Relaxed structures: Fm-3m BaO(100) on F-43m BeTe(110)

3 cells of BaO(100) on 2 of BeTe(110), with [011] along [1-10]; the film is strained by +2.3% and −3.5% in the plane and +0.5% along its normal. The learned potential PET-MAD placed the film on the substrate, for up to three pairs of terminations. DFT then relaxed up to 6 Å on each side of the interface, with the rest of the substrate held and the rest of the film rigid, and the same atoms of each slab alone.

The interface (21 Ba, 20 Be, 21 O and 20 Te atoms), relaxed in r2SCAN+rVV10:
82
Lattice="3.9915 0 0 0 11.2897 0 0 0 51.84" pbc="T T F"
Te 0.005 1.301 6.73
Te 0.005 6.946 6.73
Be 2.001 2.413 7.371
Be 2.001 8.058 7.371
Be 0.002 0.013 8.812
Be 0.002 5.658 8.812
Te 1.998 4.237 8.894
Te 1.998 9.882 8.894
Te 0.002 1.399 10.859
Be 1.998 2.812 10.885
Te 0.002 7.044 10.859
Be 1.998 8.457 10.885
Be 0 0 12.855
Te 1.996 4.234 12.855
Be 0 5.645 12.855
Te 1.996 9.879 12.855
Te 0 1.411 14.851
Be 1.996 2.822 14.851
Te 0 7.056 14.851
Be 1.996 8.467 14.851
Be 0 0 16.847
Te 1.996 4.234 16.847
Be 0 5.645 16.847
Te 1.996 9.879 16.847
Te 0 1.411 18.843
Be 1.996 2.822 18.843
Te 0 7.056 18.843
Be 1.996 8.467 18.843
Te 1.996 4.221 20.846
Be 0.001 5.64 20.825
Te 1.996 9.874 20.845
Be 0.001 11.288 20.825
Te 0.002 1.407 22.836
Te 0.002 7.078 22.821
Be 1.998 2.824 22.874
Be 1.998 8.49 22.877
Be 0 5.302 24.392
Be 0.003 10.903 24.397
Te 1.996 4.152 24.925
Te 1.998 9.751 24.985
Ba 2.05 7.347 28.448
Ba 2.059 3.554 28.525
Ba 2.058 11.096 28.524
O 0.057 5.46 28.61
O 0.058 1.675 28.656
O 0.056 9.212 28.656
O 2.054 7.325 31.145
O 2.056 3.57 31.188
Ba 0.059 5.461 31.228
Ba 0.06 9.2 31.239
O 2.056 11.097 31.178
Ba 0.062 1.684 31.262
O 0.06 1.685 34.024
Ba 2.056 3.567 34.024
O 0.06 5.449 34.024
Ba 2.056 7.33 34.024
O 0.06 9.212 34.024
Ba 2.056 11.093 34.024
Ba 0.06 1.685 36.797
O 2.056 3.567 36.797
Ba 0.06 5.449 36.797
O 2.056 7.33 36.797
Ba 0.06 9.212 36.797
O 2.056 11.093 36.797
O 0.06 1.685 39.569
Ba 2.056 3.567 39.569
O 0.06 5.449 39.569
Ba 2.056 7.33 39.569
O 0.06 9.212 39.569
Ba 2.056 11.093 39.569
Ba 0.062 1.691 42.357
O 2.049 3.574 42.42
Ba 0.062 5.454 42.357
O 2.049 7.337 42.42
Ba 0.062 9.217 42.357
O 2.049 11.101 42.42
O 0.056 1.679 44.952
O 0.056 5.443 44.952
O 0.056 9.206 44.952
Ba 2.055 3.567 45.098
Ba 2.055 7.33 45.098
Ba 2.055 11.093 45.098

The strained slab of Fm-3m BaO(100) alone (21 Ba and 21 O atoms), relaxed in r2SCAN+rVV10:
42
Lattice="3.9915 0 0 0 11.2897 0 0 0 30.24" pbc="T T F"
Ba 2.068 3.567 6.829
Ba 2.061 7.33 6.828
Ba 2.069 11.094 6.829
O 0.066 1.683 6.971
O 0.066 5.446 6.971
O 0.066 9.209 6.971
O 2.065 3.569 9.482
O 2.064 7.332 9.482
O 2.066 11.095 9.482
Ba 0.071 1.685 9.567
Ba 0.069 5.448 9.566
Ba 0.069 9.211 9.566
O 0.07 1.685 12.352
Ba 2.066 3.567 12.352
O 0.07 5.448 12.352
Ba 2.066 7.33 12.352
O 0.07 9.211 12.352
Ba 2.066 11.093 12.352
Ba 0.07 1.685 15.125
O 2.066 3.567 15.125
Ba 0.07 5.448 15.125
O 2.066 7.33 15.125
Ba 0.07 9.211 15.125
O 2.066 11.093 15.125
O 0.07 1.685 17.897
Ba 2.066 3.567 17.897
O 0.07 5.448 17.897
Ba 2.066 7.33 17.897
O 0.07 9.211 17.897
Ba 2.066 11.093 17.897
Ba 0.072 1.69 20.685
O 2.059 3.574 20.748
Ba 0.072 5.453 20.685
O 2.059 7.337 20.748
Ba 0.072 9.217 20.685
O 2.059 11.1 20.748
O 0.066 1.679 23.28
O 0.066 5.442 23.28
O 0.066 9.206 23.28
Ba 2.065 3.566 23.426
Ba 2.065 7.33 23.426
Ba 2.065 11.093 23.426
